Relaxed point defects in Y3TaPt12 (P4/mmm)

Each is one defect in a periodic cell, named by the atoms that it adds and removes. Nearby atoms may have rearranged, and its site needn't be the most stable one. Unless it was free, the lattice is the bulk crystal's, which may come from another functional.

One interstitial B atom (BPt24Ta2Y6), relaxed in r2SCAN with the lattice free:
33
Lattice="-4.0842 -4.0842 0 -4.0842 0 16.3599 0 0 -32.7198" pbc="T T T"
Pt -6.124 -4.079 -22.693
Pt -4.087 -2.042 -22.693
Pt -6.124 -4.016 -18.45
Pt -4.149 -2.042 -18.45
Y -8.166 -4.084 -16.274
Pt -6.124 -2.042 -16.331
Pt -6.124 -4.078 -14.246
Pt -4.088 -2.042 -14.246
Y -8.166 -4.084 -12.227
Pt -6.124 -2.042 -12.157
Pt -6.124 -4.083 -10.048
Pt -4.082 -2.042 -10.048
Ta -8.166 -4.084 -8.226
Pt -6.124 -2.042 -8.188
Pt -4.077 -2.042 -6.333
Pt -2.04 -0.004 -6.333
Pt -6.124 -2.042 -4.275
Y -8.166 -4.084 -4.198
B -6.124 -2.042 -2.067
Pt -4.015 -2.042 -2.091
Pt -2.04 -0.067 -2.091
Y -8.166 -4.084 0.085
Pt -6.124 -2.042 0.089
Pt -4.076 -2.042 2.113
Pt -2.04 -0.005 2.113
Y -8.166 -4.084 4.133
Pt -6.124 -2.042 4.204
Pt -4.081 -2.042 6.312
Pt -2.04 0 6.312
Ta -8.166 -4.084 8.134
Pt -6.124 -2.042 8.168
Pt -6.124 -2.042 12.126
Y -8.166 -4.084 12.161
